Relaxed structures from a DFT study of HNMe2 adsorbed on fluorinated wurtzite ZnO(10-10), with 11.9 F per nm²

They can include metastable forms and reference structures, such as a clean host or a free molecule. Learned potentials proposed many of the starting structures, and made any amorphous part.

A slab (C2F32H7NO48Zn64), relaxed in r2SCAN+rVV10 with the first 72 atoms held:
154
Lattice="12.9027 0 0 0 10.3924 0 0 0 34" pbc="T T F"
F 0.228 5.084 5
F 6.679 5.086 5.002
F 0.231 10.291 5
F 6.679 10.28 5.001
F 3.348 4.795 5.56
F 9.8 4.792 5.567
F 3.35 9.99 5.565
F 9.803 9.985 5.575
Zn 5.143 0.086 6.165
Zn 11.598 0.092 6.163
Zn 5.142 5.278 6.165
Zn 11.596 5.282 6.166
Zn 1.609 5.006 6.352
Zn 8.059 5.004 6.354
Zn 1.609 10.204 6.354
Zn 8.057 10.197 6.355
O 4.894 1.881 6.752
O 11.345 1.885 6.753
O 4.891 7.072 6.755
O 11.343 7.074 6.755
F 1.657 1.815 6.924
F 8.106 1.809 6.923
F 1.655 7.01 6.924
F 8.105 7.008 6.924
Zn 6.365 2.623 7.646
Zn 12.816 2.628 7.646
O 0.067 4.546 7.565
O 6.515 4.541 7.564
Zn 6.362 7.818 7.645
Zn 12.815 7.821 7.645
O 0.065 9.74 7.562
O 6.511 9.736 7.564
Zn 3.394 2.386 7.68
Zn 9.843 2.387 7.68
Zn 3.392 7.582 7.68
Zn 9.842 7.583 7.68
F 2.96 4.326 7.984
F 9.396 4.321 7.989
F 2.952 9.521 7.987
F 9.393 9.515 7.994
Zn 0.012 5.168 9.414
Zn 6.463 5.165 9.413
Zn 0.011 10.362 9.412
Zn 6.462 10.361 9.413
O 0.015 1.943 9.505
O 6.466 1.941 9.506
O 0.015 7.141 9.506
O 6.466 7.138 9.506
O 3.229 1.921 9.574
O 9.68 1.92 9.573
O 3.228 7.118 9.574
O 9.68 7.115 9.574
Zn 3.212 5.186 9.766
Zn 9.664 5.185 9.766
Zn 3.213 10.382 9.767
Zn 9.664 10.382 9.767
Zn 1.595 2.583 10.441
Zn 4.875 2.57 10.447
Zn 8.046 2.583 10.441
Zn 11.327 2.569 10.447
Zn 1.595 7.781 10.441
Zn 4.876 7.765 10.447
Zn 8.047 7.78 10.441
Zn 11.326 7.766 10.447
O 1.552 4.545 10.519
O 4.884 4.542 10.481
O 8.002 4.544 10.52
O 11.336 4.541 10.481
O 1.551 9.742 10.519
O 4.884 9.737 10.481
O 8.002 9.741 10.52
O 11.336 9.738 10.481
O 1.576 1.939 12.297
O 11.332 1.932 12.343
O 4.891 1.961 12.333
O 8.008 1.952 12.312
Zn 11.346 5.192 12.347
O 4.915 7.145 12.311
O 1.613 7.156 12.3
O 8.028 7.178 12.325
Zn 11.339 10.349 12.345
Zn 4.882 10.382 12.341
Zn 1.562 5.197 12.383
Zn 4.886 5.175 12.354
Zn 7.998 5.213 12.372
O 11.345 7.169 12.362
Zn 1.55 10.372 12.376
Zn 8.01 10.379 12.376
Zn 9.668 2.648 13.017
Zn 3.218 2.61 13.066
Zn 3.253 7.788 13.083
O 3.22 4.55 13.236
O 9.67 4.577 13.204
Zn 9.676 7.748 13.157
O 3.216 9.736 13.212
O 6.451 4.556 13.342
O 12.895 4.565 13.319
O 9.679 9.715 13.257
O 12.885 9.68 13.336
O 6.441 9.759 13.334
Zn 0.031 2.617 13.36
Zn 6.461 2.586 13.41
Zn 0.06 7.697 13.433
Zn 6.456 7.783 13.395
F 3.174 1.798 14.87
F 9.359 1.924 14.853
F 3.514 7.013 14.882
F 9.418 6.897 14.963
Zn 12.839 0.05 15.107
O 0.231 1.951 15.149
Zn 9.837 4.929 15.135
Zn 3.34 5.021 15.133
Zn 3.366 10.206 15.096
Zn 9.771 10.343 15.059
Zn 6.268 0.063 15.18
Zn 6.326 5.246 15.196
O 0.397 6.966 15.164
O 6.498 7.168 15.236
O 6.444 1.979 15.264
Zn 12.756 5.159 15.265
F 8.078 4.437 15.93
F 1.623 9.702 15.901
F 8.067 9.768 15.876
O 11.312 4.18 15.954
F 1.666 4.396 15.968
O 4.845 4.526 16.095
O 4.825 9.684 16.083
O 11.251 0.113 16.185
Zn 7.92 7.747 16.446
Zn 11.474 2.314 16.461
Zn 1.565 2.41 16.49
Zn 7.941 2.449 16.493
Zn 4.937 7.832 16.538
Zn 5.028 2.708 16.622
Zn 1.364 7.745 16.57
F 3.262 2.236 17.345
F 3.094 7.531 17.324
F 9.613 2.129 17.39
F 9.583 8.039 17.357
Zn 11.115 9.244 17.654
F 0.078 2.218 17.767
F 6.544 2.492 17.844
F 6.481 7.73 17.773
F 12.809 8.346 17.758
H 10.145 0.791 18.769
N 10.492 10.333 19.223
H 8.542 9.527 19.278
H 12.361 0.857 19.545
C 9.363 9.73 19.963
C 11.604 0.324 20.12
H 9.685 8.79 20.407
H 12.042 9.816 20.55
H 9.021 0.01 20.754
H 11.243 0.966 20.927

A slab (C2F32H7NO48Zn64), relaxed in r2SCAN+rVV10 with the first 72 atoms held:
154
Lattice="12.9027 0 0 0 10.3924 0 0 0 34" pbc="T T F"
F 0.228 5.084 5
F 6.679 5.086 5.002
F 0.231 10.291 5
F 6.679 10.28 5.001
F 3.348 4.795 5.56
F 9.8 4.792 5.567
F 3.35 9.99 5.565
F 9.803 9.985 5.575
Zn 5.143 0.086 6.165
Zn 11.598 0.092 6.163
Zn 5.142 5.278 6.165
Zn 11.596 5.282 6.166
Zn 1.609 5.006 6.352
Zn 8.059 5.004 6.354
Zn 1.609 10.204 6.354
Zn 8.057 10.197 6.355
O 4.894 1.881 6.752
O 11.345 1.885 6.753
O 4.891 7.072 6.755
O 11.343 7.074 6.755
F 1.657 1.815 6.924
F 8.106 1.809 6.923
F 1.655 7.01 6.924
F 8.105 7.008 6.924
Zn 6.365 2.623 7.646
Zn 12.816 2.628 7.646
O 0.067 4.546 7.565
O 6.515 4.541 7.564
Zn 6.362 7.818 7.645
Zn 12.815 7.821 7.645
O 0.065 9.74 7.562
O 6.511 9.736 7.564
Zn 3.394 2.386 7.68
Zn 9.843 2.387 7.68
Zn 3.392 7.582 7.68
Zn 9.842 7.583 7.68
F 2.96 4.326 7.984
F 9.396 4.321 7.989
F 2.952 9.521 7.987
F 9.393 9.515 7.994
Zn 0.012 5.168 9.414
Zn 6.463 5.165 9.413
Zn 0.011 10.362 9.412
Zn 6.462 10.361 9.413
O 0.015 1.943 9.505
O 6.466 1.941 9.506
O 0.015 7.141 9.506
O 6.466 7.138 9.506
O 3.229 1.921 9.574
O 9.68 1.92 9.573
O 3.228 7.118 9.574
O 9.68 7.115 9.574
Zn 3.212 5.186 9.766
Zn 9.664 5.185 9.766
Zn 3.213 10.382 9.767
Zn 9.664 10.382 9.767
Zn 1.595 2.583 10.441
Zn 4.875 2.57 10.447
Zn 8.046 2.583 10.441
Zn 11.327 2.569 10.447
Zn 1.595 7.781 10.441
Zn 4.876 7.765 10.447
Zn 8.047 7.78 10.441
Zn 11.326 7.766 10.447
O 1.552 4.545 10.519
O 4.884 4.542 10.481
O 8.002 4.544 10.52
O 11.336 4.541 10.481
O 1.551 9.742 10.519
O 4.884 9.737 10.481
O 8.002 9.741 10.52
O 11.336 9.738 10.481
O 1.549 1.948 12.305
O 4.879 1.948 12.34
O 11.325 1.945 12.341
O 8.005 1.959 12.312
Zn 4.89 5.18 12.349
Zn 11.356 5.179 12.349
O 1.622 7.148 12.288
O 4.917 7.148 12.314
O 8.029 7.164 12.318
Zn 4.882 10.364 12.349
Zn 11.34 10.365 12.346
Zn 1.557 5.191 12.385
Zn 8.007 5.2 12.375
O 11.36 7.16 12.357
Zn 1.555 10.379 12.378
Zn 8.013 10.386 12.375
Zn 3.206 2.611 13.047
Zn 9.662 2.635 13.046
Zn 3.25 7.773 13.098
Zn 9.684 7.765 13.111
O 3.226 4.546 13.229
O 9.678 4.57 13.221
O 3.214 9.724 13.22
O 9.678 9.72 13.232
O 6.45 4.546 13.334
O 12.9 4.542 13.33
O 6.45 9.748 13.334
O 12.889 9.723 13.346
Zn 0.009 2.587 13.4
Zn 6.454 2.576 13.407
Zn 0.071 7.748 13.396
Zn 6.467 7.773 13.396
F 2.978 1.769 14.837
F 9.405 1.804 14.843
F 3.543 6.986 14.891
F 9.428 6.977 14.937
Zn 3.369 4.989 15.129
Zn 9.849 5.029 15.124
O 0.512 7.023 15.1
Zn 3.35 10.204 15.106
Zn 9.793 10.217 15.087
Zn 6.302 0.038 15.184
Zn 12.778 0.001 15.177
O 0.068 1.93 15.227
Zn 6.329 5.225 15.189
Zn 12.813 5.253 15.227
O 6.493 7.144 15.235
O 6.488 1.957 15.258
F 1.676 4.354 15.918
F 8.106 4.435 15.89
F 8.07 9.688 15.919
O 11.34 4.424 16.019
F 1.619 9.73 15.965
O 4.866 4.476 16.092
O 4.828 9.69 16.065
O 11.246 9.998 16.202
Zn 8.03 2.44 16.438
Zn 1.585 2.377 16.455
Zn 11.552 2.601 16.545
Zn 7.895 7.675 16.48
Zn 4.949 7.837 16.525
Zn 5.106 2.676 16.649
Zn 1.45 7.721 16.561
F 3.317 2.175 17.286
F 9.756 2.233 17.294
F 3.158 7.515 17.347
F 9.508 7.688 17.483
Zn 11.157 8.77 17.623
F 0.154 2.369 17.802
F 6.66 2.473 17.822
F 6.445 7.707 17.792
F 0.013 7.975 17.847
H 9.514 0.611 18.896
H 11.998 0.799 19.259
H 8.715 9.461 19.28
N 10.814 9.464 19.49
C 9.505 10.15 19.575
H 12.857 9.778 19.887
C 11.924 10.337 19.931
H 10.785 8.652 20.1
H 9.318 0.117 20.59
H 11.756 0.307 20.949

A slab (C2F32H7NO48Zn64), relaxed in r2SCAN+rVV10 with the first 72 atoms held:
154
Lattice="12.9027 0 0 0 10.3924 0 0 0 34" pbc="T T F"
F 0.228 5.084 5
F 6.679 5.086 5.002
F 0.231 10.291 5
F 6.679 10.28 5.001
F 3.348 4.795 5.56
F 9.8 4.792 5.567
F 3.35 9.99 5.565
F 9.803 9.985 5.575
Zn 5.143 0.086 6.165
Zn 11.598 0.092 6.163
Zn 5.142 5.278 6.165
Zn 11.596 5.282 6.166
Zn 1.609 5.006 6.352
Zn 8.059 5.004 6.354
Zn 1.609 10.204 6.354
Zn 8.057 10.197 6.355
O 4.894 1.881 6.752
O 11.345 1.885 6.753
O 4.891 7.072 6.755
O 11.343 7.074 6.755
F 1.657 1.815 6.924
F 8.106 1.809 6.923
F 1.655 7.01 6.924
F 8.105 7.008 6.924
Zn 6.365 2.623 7.646
Zn 12.816 2.628 7.646
O 0.067 4.546 7.565
O 6.515 4.541 7.564
Zn 6.362 7.818 7.645
Zn 12.815 7.821 7.645
O 0.065 9.74 7.562
O 6.511 9.736 7.564
Zn 3.394 2.386 7.68
Zn 9.843 2.387 7.68
Zn 3.392 7.582 7.68
Zn 9.842 7.583 7.68
F 2.96 4.326 7.984
F 9.396 4.321 7.989
F 2.952 9.521 7.987
F 9.393 9.515 7.994
Zn 0.012 5.168 9.414
Zn 6.463 5.165 9.413
Zn 0.011 10.362 9.412
Zn 6.462 10.361 9.413
O 0.015 1.943 9.505
O 6.466 1.941 9.506
O 0.015 7.141 9.506
O 6.466 7.138 9.506
O 3.229 1.921 9.574
O 9.68 1.92 9.573
O 3.228 7.118 9.574
O 9.68 7.115 9.574
Zn 3.212 5.186 9.766
Zn 9.664 5.185 9.766
Zn 3.213 10.382 9.767
Zn 9.664 10.382 9.767
Zn 1.595 2.583 10.441
Zn 4.875 2.57 10.447
Zn 8.046 2.583 10.441
Zn 11.327 2.569 10.447
Zn 1.595 7.781 10.441
Zn 4.876 7.765 10.447
Zn 8.047 7.78 10.441
Zn 11.326 7.766 10.447
O 1.552 4.545 10.519
O 4.884 4.542 10.481
O 8.002 4.544 10.52
O 11.336 4.541 10.481
O 1.551 9.742 10.519
O 4.884 9.737 10.481
O 8.002 9.741 10.52
O 11.336 9.738 10.481
Zn 4.899 0 12.336
O 1.555 1.971 12.312
O 7.994 1.959 12.326
O 11.345 1.962 12.344
Zn 4.915 5.17 12.348
O 4.889 7.148 12.342
O 8 7.144 12.31
O 11.349 7.147 12.34
O 1.55 7.175 12.309
Zn 11.368 10.383 12.336
Zn 1.567 0.009 12.375
O 4.908 1.971 12.361
Zn 1.553 5.213 12.357
Zn 8.024 5.175 12.386
Zn 11.337 5.169 12.353
Zn 8.023 10.388 12.373
Zn 3.222 2.615 13.047
Zn 3.219 7.824 13.03
Zn 9.667 7.782 13.047
Zn 9.662 2.576 13.09
O 9.686 4.519 13.221
O 3.22 4.557 13.176
O 9.701 9.723 13.17
O 3.235 9.758 13.214
O 6.459 4.532 13.338
O 0.007 4.561 13.327
O 6.45 9.741 13.313
O 0.01 9.768 13.349
Zn 0.015 2.592 13.418
Zn 0.012 7.798 13.411
Zn 6.465 7.768 13.417
Zn 6.489 2.569 13.491
F 2.972 1.776 14.842
F 9.45 6.921 14.831
F 2.94 7.02 14.831
F 9.453 1.72 14.862
Zn 3.343 5.066 15.045
Zn 6.351 0.058 15.143
Zn 9.811 4.91 15.141
Zn 3.404 10.218 15.108
Zn 9.886 10.194 15.052
Zn 12.807 0.063 15.207
Zn 6.379 5.187 15.209
Zn 12.814 5.283 15.16
O 0.067 1.982 15.272
O 6.503 7.126 15.263
O 0.081 7.197 15.266
O 6.491 1.962 15.371
F 8.127 9.52 15.68
F 1.647 4.453 15.872
F 8.094 4.472 15.893
F 1.67 9.672 15.903
O 4.802 4.605 16.033
O 11.355 4.57 16.075
O 4.89 9.709 16.064
O 11.325 9.708 16.089
Zn 8.097 7.556 16.375
Zn 1.614 2.46 16.463
Zn 1.621 7.672 16.476
Zn 5.084 2.822 16.612
Zn 11.611 2.773 16.645
Zn 5.153 7.892 16.595
Zn 11.592 7.892 16.629
Zn 7.935 2.16 16.864
F 3.343 2.241 17.279
F 9.824 2.422 17.293
F 3.368 7.463 17.265
F 9.797 7.452 17.272
H 7.471 10.05 17.58
F 0.239 2.554 17.827
F 6.554 3.134 17.835
F 0.229 7.762 17.819
F 6.759 7.977 17.751
N 7.72 0.477 18.126
H 9.766 10.325 18.076
H 5.674 0.731 18.587
C 8.985 0.121 18.812
C 6.623 0.623 19.111
H 9.298 0.953 19.44
H 8.84 9.621 19.426
H 6.792 1.507 19.72
H 6.575 10.124 19.742
